Relaxed structures from a DFT study of these cases:
- a Si dangling bond (backed by three C) near the interface of SiO2 on the polar faces of 4H-SiC (model 2)
- a Si dangling bond (backed by three C) with added H near the interface of SiO2 on the polar faces of 4H-SiC (model 2)

They can include metastable forms and reference structures, such as a clean host or a free molecule. Learned potentials proposed many of the starting structures, and made any amorphous part.

A periodic cell (C91H9O62Si119, net moment 1 μB), relaxed in r2SCAN:
281
Lattice="11.0972 0 0 -0.4268 11.089 0 -0.5752 0.4311 25.8088" pbc="T T T"
C 1.595 0.612 0.67
C 9.689 1.313 0.651
C 3.697 2.858 0.686
C 8.827 4.253 0.719
C 5.829 5.061 0.691
C 2.8 5.79 0.708
C 4.973 7.988 0.741
C 7.08 10.17 0.671
C 4.13 10.976 0.683
C 6.694 2.055 0.757
C 0.71 3.553 0.794
C -0.176 6.5 0.763
C 7.968 7.247 0.755
C 1.969 8.73 0.764
C 10.109 9.47 0.768
Si 6.262 0.346 1.347
Si 3.273 1.127 1.329
Si 0.291 1.817 1.335
Si 8.402 2.537 1.334
Si 5.409 3.303 1.307
Si 7.557 5.518 1.329
Si 4.52 6.28 1.327
Si 3.69 9.22 1.298
Si 0.718 9.981 1.335
Si 8.817 10.692 1.288
Si 2.411 4.061 1.363
Si 10.516 4.772 1.391
Si 1.536 7.016 1.37
Si 9.664 7.749 1.363
Si 6.675 8.454 1.351
C 6.255 0.344 3.234
C 3.272 1.101 3.223
C 0.279 1.821 3.23
C 8.396 2.558 3.228
C 5.405 3.317 3.21
C 2.413 4.044 3.243
C 7.538 5.518 3.228
C 4.54 6.262 3.221
C 6.688 8.478 3.235
C 3.696 9.237 3.209
C 0.71 9.976 3.235
C 8.8 10.7 3.201
C 10.52 4.783 3.268
C 1.557 7.008 3.254
C 9.671 7.746 3.251
Si 6.682 2.078 3.849
Si 4.978 7.994 3.833
Si 1.562 0.603 3.867
Si 9.667 1.33 3.851
Si 3.7 2.821 3.862
Si 0.705 3.548 3.875
Si 8.811 4.284 3.869
Si 5.826 5.035 3.85
Si 2.838 5.764 3.856
Si -0.148 6.516 3.879
Si 7.966 7.247 3.862
Si 1.989 8.741 3.861
Si 10.095 9.478 3.851
Si 7.107 10.204 3.855
Si 4.119 10.952 3.853
C 9.668 1.342 5.738
C 6.673 2.084 5.739
C 5.825 5.028 5.741
C 2.84 5.747 5.728
C 7.972 7.246 5.745
C 4.986 7.987 5.71
C 10.1 9.481 5.74
C 7.107 10.215 5.739
C 4.112 10.952 5.742
C 1.558 0.604 5.757
C 3.694 2.811 5.755
C 0.705 3.554 5.764
C 8.811 4.289 5.754
C -0.14 6.515 5.76
C 1.996 8.727 5.764
Si 3.289 7.462 6.314
Si 10.94 0.117 6.386
Si 7.959 0.861 6.365
Si 4.973 1.583 6.389
Si 1.984 2.327 6.403
Si 10.093 3.063 6.393
Si 7.104 3.804 6.39
Si 4.122 4.532 6.388
Si 1.137 5.282 6.395
Si 9.255 6.011 6.38
Si 6.262 6.751 6.361
Si 0.279 8.244 6.385
Si 8.391 8.982 6.366
Si 5.392 9.714 6.356
Si 2.408 10.46 6.389
C 3.415 7.321 8.16
C 8.367 8.992 8.248
C 5.376 9.709 8.244
C -0.183 0.138 8.28
C 7.952 0.88 8.251
C 4.972 1.58 8.292
C 1.972 2.352 8.302
C 10.09 3.076 8.296
C 7.103 3.809 8.293
C 4.128 4.513 8.292
C 1.139 5.295 8.3
C 9.272 6.005 8.264
C 6.288 6.738 8.25
C 0.209 8.243 8.273
C 2.401 10.531 8.277
H 2.726 8.078 8.518
Si 7.997 7.237 8.839
Si 5.004 7.958 8.84
Si 7.093 10.244 8.829
Si 1.511 0.64 8.945
Si 9.646 1.362 8.922
Si 6.675 2.09 8.922
Si 3.691 2.808 8.929
Si 0.695 3.576 8.935
Si 8.81 4.301 8.925
Si 5.824 5.035 8.922
Si 2.853 5.727 8.932
Si -0.141 6.521 8.93
Si 10.05 9.505 8.926
Si 4.115 10.945 8.908
Si 1.522 9.175 9.153
C 7.979 7.235 10.686
C 4.918 7.975 10.691
C 7.093 10.257 10.675
C 1.526 0.648 10.845
C 9.647 1.356 10.828
C 6.676 2.094 10.827
C 3.684 2.833 10.824
C 0.687 3.585 10.832
C 8.797 4.308 10.826
C 5.806 5.047 10.83
C 2.825 5.797 10.841
C -0.154 6.539 10.832
C 10.049 9.481 10.826
C 4.108 10.955 10.797
C 1.966 8.761 10.885
Si 6.667 8.493 11.12
Si 6.258 0.35 11.412
Si 3.249 1.106 11.439
Si 7.517 5.565 11.424
Si 9.626 7.752 11.438
Si 3.707 9.219 11.42
Si 8.762 10.708 11.422
Si 0.246 1.873 11.488
Si 8.38 2.584 11.491
Si 5.392 3.314 11.476
Si 2.399 4.067 11.476
Si 10.5 4.814 11.463
Si 4.532 6.291 11.474
Si 1.55 7.043 11.494
Si 0.661 10.004 11.466
C 6.658 8.483 12.846
C 6.287 0.321 13.323
C 3.26 1.089 13.322
C 7.497 5.599 13.324
C 3.748 9.217 13.327
C 8.749 10.672 13.319
C 0.228 1.876 13.412
C 8.39 2.588 13.435
C 5.396 3.293 13.401
C 2.401 4.075 13.379
C 10.487 4.827 13.354
C 1.546 7.088 13.415
C 9.598 7.75 13.37
C 0.681 9.986 13.367
C 4.54 6.304 13.465
Si 7.032 9.98 13.846
Si 1.53 0.632 13.945
Si 7.768 7.432 13.862
Si 5.193 8.071 13.885
Si 10.057 9.464 13.899
Si 4.154 10.953 13.865
Si 9.634 1.272 14.025
Si 6.691 2.029 14.002
Si 3.666 2.802 13.968
Si 0.669 3.617 14.011
Si 8.771 4.376 13.975
Si 5.832 5.043 13.972
Si 2.794 5.818 14.05
Si -0.189 6.555 13.978
Si 2.037 8.842 14.033
C 6.669 8.508 15.166
H 1.506 0.653 15.411
O 9.947 9.426 15.53
O 4.254 10.898 15.495
O 6.756 1.889 15.634
O 3.593 2.683 15.594
O 8.619 4.533 15.616
O 6.009 5.04 15.609
O -0.06 6.425 15.616
O 9.708 0.917 15.656
O 0.681 3.881 15.656
O 2.5 5.763 15.694
O 2.227 9.235 15.672
Si 1.006 5.374 16.278
H 6.685 8.521 16.251
Si 7.322 4.833 16.549
Si 3.173 10.278 16.527
Si 9.581 10.632 16.514
Si 3.565 2.047 17.07
O 2.922 0.536 17.174
Si 6.587 2.13 17.225
O 7.539 6.096 17.512
O 8.315 10.216 17.459
O -0.255 10.802 17.503
O 7.052 3.628 17.566
O 5.058 1.928 17.655
O 4.031 9.551 17.677
O 0.837 5.486 17.876
O 2.764 3.104 18.002
O 7.497 1.23 18.174
O 5.79 7.725 18.459
Si 7.918 11.106 18.764
O 0.738 1.833 18.871
Si 6.91 6.649 18.887
Si 4.487 8.576 18.859
Si 0.166 0.371 18.971
O 3.28 7.548 19.085
Si 1.923 2.782 19.347
O 9.726 0.461 19.479
Si 0.547 5.411 19.471
O 8.102 7.461 19.588
O 6.339 5.497 19.904
O 10.11 5.773 19.874
O -0.499 8.363 19.927
O 7.056 10.386 19.911
O 1.091 3.995 19.991
O 0.677 10.654 20.019
O 3.779 5.236 20.296
Si 9.506 7.223 20.311
O 4.759 9.332 20.271
O 5.305 0.798 20.361
O 2.924 2.113 20.416
O 1.412 6.441 20.362
Si 2.994 6.643 20.378
Si 5.692 10.558 20.759
Si 5.229 4.836 20.896
Si 0.2 9.433 20.937
Si 4.353 1.857 21.113
O 5.23 3.228 21.074
O 3.499 7.38 21.719
O 1.406 8.857 21.822
O 9.184 7.447 21.891
O 10.145 9.896 21.983
O 6.028 10.618 22.346
O 5.383 5.424 22.405
O 3.991 1.203 22.557
Si 2.709 8.414 22.658
Si 9.354 8.769 22.819
O 3.555 9.716 23.092
O 8.008 9.396 23.411
Si 7.001 10.641 23.636
Si 3.104 11.177 23.624
O 8.148 0.998 23.765
Si 5.512 4.697 23.836
O 1.488 11.051 23.861
O 4.588 3.364 24.026
O 7.027 4.184 23.951
O 2.443 7.63 24.043
O -0.417 1.135 24.081
O 1.898 2.486 24.121
O 2.709 4.928 24.052
O 10.239 8.302 24.092
O 9.372 3.369 24.199
O 0.453 6.014 24.225
O 8.965 6.008 24.205
Si 1.097 1.15 24.62
Si 9.291 1.797 24.593
Si 3.079 3.458 24.647
Si 8.396 4.575 24.686
Si 1.996 6.217 24.682
Si 10.262 6.823 24.744
O 4.155 0.55 25.049
O 5.232 5.764 25.043
O 6.241 10.38 25.043
H 6.113 2.428 25.474
H 0.128 4.004 25.509
H 7.376 7.7 25.467
H 4.432 8.41 25.455
H 1.356 9.149 25.479
H 9.564 9.86 25.486

A periodic cell (C91H9O62Si119, net moment 1 μB), relaxed in r2SCAN:
281
Lattice="11.0972 0 0 -0.4268 11.089 0 -0.5752 0.4311 25.8088" pbc="T T T"
C 9.684 1.335 0.649
C 1.589 0.637 0.664
C 3.689 2.883 0.692
C 8.822 4.274 0.722
C 5.822 5.083 0.696
C 2.795 5.813 0.712
C 4.966 8.008 0.74
C 7.074 10.192 0.668
C 4.123 10.999 0.681
C 6.688 2.078 0.76
C 0.707 3.578 0.801
C -0.182 6.521 0.763
C 7.96 7.266 0.754
C 1.961 8.752 0.758
C 10.098 9.49 0.758
Si 6.256 0.368 1.346
Si 3.266 1.15 1.329
Si 0.286 1.841 1.333
Si 8.397 2.557 1.336
Si 5.402 3.325 1.312
Si 7.551 5.538 1.332
Si 4.512 6.302 1.333
Si 6.669 8.476 1.349
Si 3.683 9.243 1.291
Si 0.706 10.006 1.318
Si 8.81 10.713 1.285
Si 2.407 4.088 1.375
Si 10.51 4.795 1.394
Si 1.529 7.037 1.369
Si 9.656 7.77 1.361
C 6.25 0.366 3.233
C 3.265 1.128 3.223
C 0.273 1.848 3.228
C 8.391 2.578 3.231
C 5.399 3.34 3.214
C 7.531 5.538 3.231
C 4.532 6.289 3.229
C 9.662 7.767 3.249
C 6.681 8.502 3.233
C 3.687 9.265 3.199
C 0.694 10.007 3.212
C 8.793 10.723 3.197
C 2.409 4.08 3.261
C 10.513 4.806 3.271
C 1.548 7.035 3.253
Si 4.97 8.024 3.83
Si 1.97 8.779 3.832
Si 10.087 9.5 3.844
Si 1.553 0.626 3.857
Si 9.664 1.35 3.853
Si 6.677 2.099 3.852
Si 3.694 2.848 3.868
Si 0.699 3.573 3.88
Si 8.804 4.303 3.872
Si 5.818 5.058 3.854
Si 2.831 5.805 3.88
Si -0.156 6.538 3.879
Si 7.957 7.268 3.862
Si 7.103 10.227 3.852
Si 4.112 10.977 3.851
C 1.549 0.629 5.746
C 9.668 1.357 5.742
C 6.669 2.104 5.743
C 5.814 5.051 5.745
C 7.957 7.263 5.746
C 4.976 8.027 5.705
C 1.964 8.784 5.708
C 10.091 9.498 5.735
C 7.108 10.238 5.736
C 4.108 10.98 5.74
C 3.686 2.844 5.76
C 0.701 3.578 5.768
C 8.804 4.304 5.758
C 2.834 5.814 5.777
C -0.149 6.533 5.761
Si 3.258 7.578 6.303
Si 10.941 0.127 6.386
Si 7.959 0.88 6.367
Si 4.967 1.609 6.393
Si 1.977 2.343 6.397
Si 10.088 3.077 6.399
Si 7.095 3.825 6.395
Si 4.109 4.57 6.398
Si 1.129 5.304 6.404
Si 9.244 6.027 6.38
Si 6.24 6.777 6.36
Si 0.272 8.264 6.375
Si 8.387 8.997 6.36
Si 5.396 9.748 6.354
Si 2.399 10.493 6.379
C 3.284 7.745 8.148
C 8.385 8.988 8.243
C 5.406 9.747 8.242
C 7.959 0.888 8.252
C 4.973 1.589 8.294
C 1.968 2.325 8.291
C 10.078 3.061 8.3
C 7.093 3.824 8.298
C 4.14 4.512 8.291
C 1.076 5.27 8.297
C 9.255 6.012 8.263
C 6.235 6.765 8.25
C 0.274 8.252 8.278
C 2.393 10.508 8.282
C -0.592 11.205 8.288
H 3.011 6.734 8.431
Si 7.973 7.241 8.835
Si 4.97 8.023 8.839
Si 7.113 10.254 8.828
Si 1.534 0.62 8.924
Si 9.653 1.348 8.923
Si 6.676 2.096 8.924
Si 3.676 2.796 8.949
Si 8.807 4.299 8.927
Si 5.812 5.053 8.932
Si -0.152 6.529 8.93
Si 1.958 8.801 8.905
Si 10.08 9.475 8.904
Si 4.119 10.957 8.901
Si 0.686 3.536 8.956
Si 2.684 5.189 9.194
C 7.977 7.223 10.684
C 4.916 7.961 10.69
C 7.105 10.241 10.674
C 1.534 0.606 10.824
C 9.649 1.334 10.826
C 6.682 2.082 10.829
C 3.695 2.799 10.848
C 8.795 4.296 10.828
C 5.8 5.036 10.838
C -0.152 6.518 10.832
C 1.979 8.738 10.796
C 10.079 9.462 10.8
C 4.119 10.937 10.793
C 0.669 3.547 10.858
C 2.818 5.772 10.938
Si 6.665 8.478 11.118
Si 6.267 0.335 11.41
Si 3.259 1.073 11.441
Si 7.516 5.552 11.428
Si 9.632 7.734 11.428
Si 3.703 9.202 11.413
Si 0.694 9.958 11.441
Si 8.779 10.685 11.41
Si 0.244 1.834 11.491
Si 8.386 2.568 11.49
Si 5.396 3.294 11.487
Si 2.389 4.013 11.505
Si 10.497 4.79 11.473
Si 4.536 6.281 11.488
Si 1.546 7.041 11.495
C 6.656 8.465 12.844
C 6.292 0.303 13.322
C 3.262 1.063 13.323
C 7.499 5.582 13.327
C 3.748 9.197 13.323
C 0.697 9.951 13.338
C 8.759 10.648 13.308
C 0.234 1.844 13.415
C 8.395 2.568 13.435
C 5.399 3.276 13.41
C 2.398 4.038 13.408
C 10.489 4.807 13.363
C 1.545 7.074 13.418
C 9.598 7.732 13.361
C 4.542 6.287 13.475
Si 7.038 9.962 13.841
Si 1.536 0.597 13.938
Si 7.769 7.415 13.86
Si 5.195 8.054 13.887
Si 10.067 9.442 13.885
Si 4.158 10.931 13.862
Si 9.637 1.247 14.02
Si 6.695 2.011 14.004
Si 3.669 2.776 13.978
Si 0.668 3.589 14.027
Si 8.773 4.357 13.98
Si 5.833 5.026 13.98
Si -0.189 6.537 13.979
Si 2.043 8.818 14.033
Si 2.791 5.794 14.054
C 6.675 8.494 15.164
H 1.504 0.592 15.404
O 9.973 9.416 15.518
O 4.256 10.877 15.492
O 6.758 1.874 15.636
O 3.608 2.652 15.602
O 8.617 4.512 15.62
O 6.01 5.027 15.617
O -0.067 6.411 15.617
O 9.7 0.894 15.651
O 0.667 3.863 15.672
O 2.49 5.748 15.697
O 2.228 9.217 15.67
H 6.694 8.508 16.249
Si 0.997 5.359 16.284
Si 3.175 10.26 16.526
Si 9.59 10.613 16.508
Si 7.322 4.817 16.556
Si 3.573 2.024 17.079
O 2.925 0.516 17.177
Si 6.592 2.112 17.226
O 7.543 6.08 17.516
O 8.33 10.19 17.458
O -0.246 10.797 17.495
O 7.049 3.611 17.573
O 5.066 1.899 17.665
O 4.038 9.536 17.673
O 0.832 5.481 17.882
O 2.774 3.09 18.004
O 7.514 1.212 18.163
O 5.793 7.714 18.463
Si 7.929 11.087 18.758
O 0.742 1.829 18.868
Si 6.915 6.641 18.889
Si 4.492 8.57 18.862
Si 0.175 0.365 18.962
O 3.28 7.548 19.093
Si 1.927 2.777 19.347
O 9.736 0.447 19.473
Si 0.549 5.407 19.478
O 8.108 7.457 19.584
O 6.347 5.493 19.911
O 10.114 5.77 19.887
O -0.494 8.36 19.927
O 7.062 10.379 19.909
O 1.097 3.99 19.992
O 0.687 10.649 20.009
O 3.784 5.24 20.301
Si 9.509 7.223 20.315
O 4.764 9.333 20.27
O 5.313 0.801 20.36
O 2.928 2.109 20.418
O 1.415 6.436 20.369
Si 2.996 6.644 20.386
Si 5.697 10.559 20.756
Si 5.233 4.839 20.901
Si 0.204 9.435 20.932
Si 4.359 1.859 21.112
O 5.234 3.231 21.077
O 3.5 7.386 21.727
O 1.407 8.862 21.823
O 9.18 7.459 21.891
O 10.148 9.906 21.975
O 6.032 10.624 22.343
O 5.383 5.433 22.407
O 3.999 1.214 22.558
Si 2.709 8.425 22.66
Si 9.356 8.784 22.816
O 3.552 9.73 23.094
O 8.014 9.415 23.412
Si 7.002 10.658 23.635
Si 3.102 11.192 23.624
O 8.145 1.017 23.763
Si 5.508 4.713 23.842
O 1.485 11.072 23.858
O 4.584 3.38 24.034
O 7.022 4.2 23.959
O 2.44 7.647 24.048
O -0.421 1.157 24.076
O 1.896 2.509 24.118
O 2.707 4.949 24.055
O 10.241 8.318 24.089
O 9.37 3.39 24.2
O 0.449 6.029 24.229
O 8.96 6.027 24.207
Si 1.094 1.173 24.614
Si 9.287 1.817 24.591
Si 3.074 3.48 24.652
Si 8.393 4.595 24.689
Si 1.992 6.236 24.687
Si 10.259 6.841 24.745
O 4.151 0.571 25.048
O 5.226 5.783 25.047
O 6.238 10.399 25.04
H 6.108 2.452 25.476
H 0.132 4.033 25.515
H 7.368 7.717 25.466
H 4.426 8.423 25.454
H 1.35 9.163 25.473
H 9.542 9.875 25.475

A periodic cell (C91H9O62Si119, net moment 1 μB), relaxed in r2SCAN:
281
Lattice="11.0972 0 0 -0.4268 11.089 0 -0.5752 0.4311 25.8088" pbc="T T T"
C 1.59 0.626 0.664
C 9.684 1.321 0.652
C 3.692 2.867 0.682
C 8.82 4.261 0.718
C 5.825 5.068 0.682
C 2.792 5.798 0.7
C 4.968 7.997 0.727
C 1.958 8.741 0.748
C 7.074 10.181 0.67
C 4.124 10.99 0.67
C 6.688 2.064 0.76
C 0.702 3.563 0.794
C -0.19 6.506 0.75
C 7.961 7.253 0.751
C 10.097 9.477 0.759
Si 6.255 0.355 1.347
Si 3.267 1.137 1.327
Si 0.286 1.827 1.337
Si 8.397 2.545 1.337
Si 5.403 3.313 1.307
Si 7.55 5.526 1.33
Si 4.517 6.286 1.309
Si 6.67 8.463 1.344
Si 3.684 9.236 1.272
Si 0.705 9.995 1.318
Si 8.81 10.7 1.289
Si 2.404 4.069 1.36
Si 10.509 4.782 1.39
Si 1.521 7.024 1.35
Si 9.655 7.757 1.359
C 6.25 0.354 3.236
C 3.265 1.117 3.225
C 0.274 1.833 3.234
C 8.392 2.566 3.233
C 5.4 3.325 3.213
C 2.407 4.056 3.237
C 7.534 5.525 3.231
C 4.547 6.261 3.198
C 1.529 7.016 3.226
C 6.683 8.489 3.225
C 3.691 9.268 3.176
C 0.694 9.996 3.21
C 8.793 10.71 3.203
C 10.513 4.792 3.27
C 9.661 7.755 3.251
Si 5.821 5.043 3.847
Si 2.832 5.793 3.832
Si 4.958 8.005 3.805
Si 1.981 8.754 3.812
Si 10.09 9.487 3.846
Si 4.112 10.966 3.847
Si 1.557 0.612 3.863
Si 9.664 1.337 3.856
Si 6.677 2.086 3.852
Si 3.693 2.838 3.864
Si 0.702 3.562 3.876
Si 8.805 4.291 3.872
Si -0.159 6.525 3.875
Si 7.955 7.257 3.861
Si 7.099 10.211 3.854
C 9.668 1.347 5.748
C 6.668 2.094 5.746
C 5.813 5.043 5.747
C 2.821 5.737 5.732
C 7.962 7.252 5.75
Si 3.271 7.522 5.731
C 5.028 8.021 5.711
C 1.94 8.789 5.718
C 10.091 9.487 5.742
C 7.104 10.227 5.742
C 4.106 10.962 5.746
C 1.554 0.617 5.761
C 3.689 2.83 5.763
C 0.7 3.565 5.771
C 8.804 4.295 5.76
C -0.144 6.524 5.766
Si 10.942 0.117 6.391
Si 7.957 0.869 6.369
Si 4.966 1.597 6.392
Si 1.98 2.337 6.403
Si 10.088 3.069 6.397
Si 7.094 3.815 6.395
Si 4.111 4.555 6.405
Si 1.128 5.289 6.409
Si 9.246 6.018 6.382
Si 6.251 6.761 6.371
Si 0.268 8.254 6.391
Si 8.385 8.988 6.364
Si 5.393 9.736 6.366
Si 2.401 10.473 6.397
H 2.925 7.355 7.456
C 7.953 0.88 8.257
C 4.964 1.595 8.298
C 1.975 2.334 8.307
C 10.086 3.07 8.302
C 7.09 3.818 8.301
C 4.099 4.558 8.315
C 1.127 5.287 8.32
C 9.252 6.009 8.269
C 6.235 6.759 8.261
C 0.266 8.248 8.297
C 8.38 8.986 8.251
C 5.377 9.72 8.253
C 2.395 10.463 8.303
C -0.591 11.205 8.295
C 3.199 7.487 8.499
Si 7.971 7.24 8.844
Si 7.099 10.241 8.835
Si 1.538 0.611 8.933
Si 9.654 1.349 8.926
Si 6.673 2.092 8.927
Si 3.683 2.825 8.938
Si 0.692 3.56 8.944
Si 8.803 4.299 8.93
Si 5.807 5.048 8.937
Si -0.154 6.521 8.937
Si 4.945 7.986 8.867
Si 10.075 9.477 8.914
Si 4.11 10.952 8.914
Si 2.811 5.743 9.025
Si 1.937 8.765 8.988
C 7.976 7.23 10.693
C 4.92 7.972 10.723
C 7.1 10.247 10.682
C 1.532 0.613 10.832
C 9.65 1.345 10.83
C 6.677 2.088 10.834
C 3.681 2.827 10.836
C 0.69 3.566 10.844
C 8.797 4.301 10.833
C 5.802 5.044 10.845
C -0.154 6.527 10.843
C 10.075 9.471 10.813
C 4.115 10.949 10.806
C 2.815 5.772 10.91
C 1.962 8.758 10.861
Si 6.666 8.486 11.136
Si 6.264 0.342 11.42
Si 3.253 1.092 11.44
Si 7.516 5.559 11.435
Si 9.631 7.742 11.438
Si 3.701 9.215 11.44
Si 8.776 10.695 11.417
Si 0.25 1.85 11.485
Si 8.382 2.575 11.494
Si 5.391 3.307 11.486
Si 2.394 4.047 11.511
Si 10.501 4.801 11.472
Si 4.532 6.284 11.504
Si 1.544 7.042 11.52
Si 0.683 9.976 11.473
C 6.661 8.475 12.861
C 6.291 0.312 13.332
C 3.261 1.079 13.324
C 7.499 5.591 13.335
C 3.748 9.209 13.345
C 8.757 10.659 13.316
C 0.233 1.86 13.412
C 8.393 2.576 13.439
C 5.397 3.284 13.41
C 2.399 4.058 13.406
C 10.49 4.815 13.363
C 1.545 7.082 13.439
C 9.6 7.74 13.373
C 0.69 9.97 13.366
C 4.542 6.296 13.49
Si 1.535 0.618 13.947
Si 7.772 7.424 13.874
Si 5.198 8.065 13.904
Si 10.063 9.453 13.9
Si 7.039 9.972 13.855
Si 4.156 10.946 13.873
Si 9.637 1.258 14.024
Si 6.694 2.02 14.009
Si 3.668 2.789 13.98
Si 0.668 3.601 14.026
Si 8.774 4.365 13.982
Si 5.834 5.032 13.986
Si -0.191 6.544 13.989
Si 2.793 5.806 14.07
Si 2.04 8.832 14.051
C 6.678 8.503 15.18
H 1.508 0.631 15.413
O 9.96 9.419 15.53
O 4.251 10.899 15.504
O 6.756 1.886 15.642
O 3.6 2.669 15.603
O 8.623 4.518 15.623
O 6.013 5.022 15.622
O -0.07 6.411 15.627
O 9.706 0.905 15.654
O 0.671 3.866 15.671
O 2.491 5.75 15.711
O 2.225 9.233 15.687
Si 0.995 5.36 16.292
H 6.695 8.518 16.265
Si 3.173 10.278 16.539
Si 9.585 10.624 16.515
Si 7.329 4.821 16.558
Si 3.568 2.044 17.082
O 2.923 0.534 17.188
Si 6.59 2.124 17.233
O 7.544 6.091 17.511
O 8.323 10.204 17.462
O -0.25 10.802 17.501
O 7.064 3.618 17.579
O 5.061 1.929 17.667
O 4.037 9.551 17.684
O 0.827 5.477 17.889
O 2.763 3.107 18.005
O 7.498 1.214 18.173
O 5.791 7.72 18.457
Si 7.923 11.095 18.766
O 0.736 1.837 18.867
Si 6.913 6.647 18.884
Si 4.491 8.573 18.864
Si 0.17 0.373 18.968
O 3.28 7.55 19.09
Si 1.922 2.783 19.349
O 9.73 0.458 19.477
Si 0.544 5.408 19.485
O 8.106 7.462 19.58
O 6.344 5.494 19.9
O 10.11 5.774 19.89
O -0.496 8.363 19.927
O 7.062 10.379 19.916
O 1.091 3.992 20.003
O 0.681 10.656 20.015
O 3.782 5.239 20.295
Si 9.505 7.227 20.314
O 4.766 9.327 20.275
O 5.309 0.795 20.354
O 2.926 2.107 20.41
O 1.414 6.44 20.369
Si 2.996 6.644 20.383
Si 5.696 10.557 20.759
Si 5.233 4.835 20.891
Si 0.203 9.437 20.934
Si 4.357 1.855 21.104
O 5.233 3.226 21.063
O 3.502 7.384 21.723
O 1.411 8.863 21.818
O 9.172 7.459 21.888
O 10.147 9.904 21.979
O 6.027 10.625 22.346
O 5.391 5.422 22.398
O 3.993 1.206 22.547
Si 2.709 8.42 22.659
Si 9.352 8.781 22.816
O 3.553 9.722 23.099
O 8.01 9.412 23.412
Si 6.999 10.655 23.637
Si 3.102 11.187 23.62
O 8.144 1.012 23.764
Si 5.515 4.694 23.83
O 7.027 4.173 23.947
O 1.486 11.062 23.858
O 4.584 3.367 24.02
O 2.708 4.937 24.046
O 2.432 7.635 24.04
O -0.421 1.141 24.079
O 1.892 2.499 24.113
O 10.237 8.306 24.085
O 9.376 3.377 24.202
O 0.444 6.015 24.218
O 8.953 6.011 24.195
Si 1.094 1.162 24.615
Si 9.289 1.805 24.595
Si 3.076 3.466 24.643
Si 8.392 4.578 24.685
Si 1.987 6.221 24.676
Si 10.251 6.825 24.734
O 4.153 0.58 25.039
O 5.242 5.765 25.033
O 6.235 10.396 25.04
H 4.434 8.418 25.442
H 6.11 2.437 25.477
H 0.118 4.012 25.509
H 7.371 7.7 25.463
H 1.341 9.16 25.464
H 9.537 9.864 25.476
